Relaxed crystal structures

BiTi2O2 (I4/mmm), relaxed in r2SCAN:
{"group": "I4/mmm", "cell": {"a": 3.556, "c": 11.683}, "sites": [["Bi", "2a", 0, 0, 0], ["Ti", "4e", 0, 0, 0.3341], ["O", "4d", 0, 0.5, 0.25]]}

Ti2SbO2 (I4/mmm), relaxed in r2SCAN:
{"group": "I4/mmm", "cell": {"a": 3.514, "c": 11.231}, "sites": [["Sb", "2a", 0, 0, 0], ["Ti", "4e", 0, 0, 0.3407], ["O", "4d", 0, 0.5, 0.25]]}

Hf2SbO2 (I4/mmm), relaxed in r2SCAN:
{"group": "I4/mmm", "cell": {"a": 3.697, "c": 11.237}, "sites": [["Sb", "2a", 0, 0, 0], ["Hf", "4e", 0, 0, 0.3513], ["O", "4d", 0, 0.5, 0.25]]}

Zr2AsO2 (I4/mmm), relaxed in r2SCAN:
{"group": "I4/mmm", "cell": {"a": 3.619, "c": 11.076}, "sites": [["As", "2a", 0, 0, 0], ["Zr", "4e", 0, 0, 0.357], ["O", "4d", 0, 0.5, 0.25]]}

Hf2AsO2 (I4/mmm), relaxed in r2SCAN:
{"group": "I4/mmm", "cell": {"a": 3.599, "c": 10.921}, "sites": [["As", "2a", 0, 0, 0], ["Hf", "4e", 0, 0, 0.3574], ["O", "4d", 0, 0.5, 0.25]]}
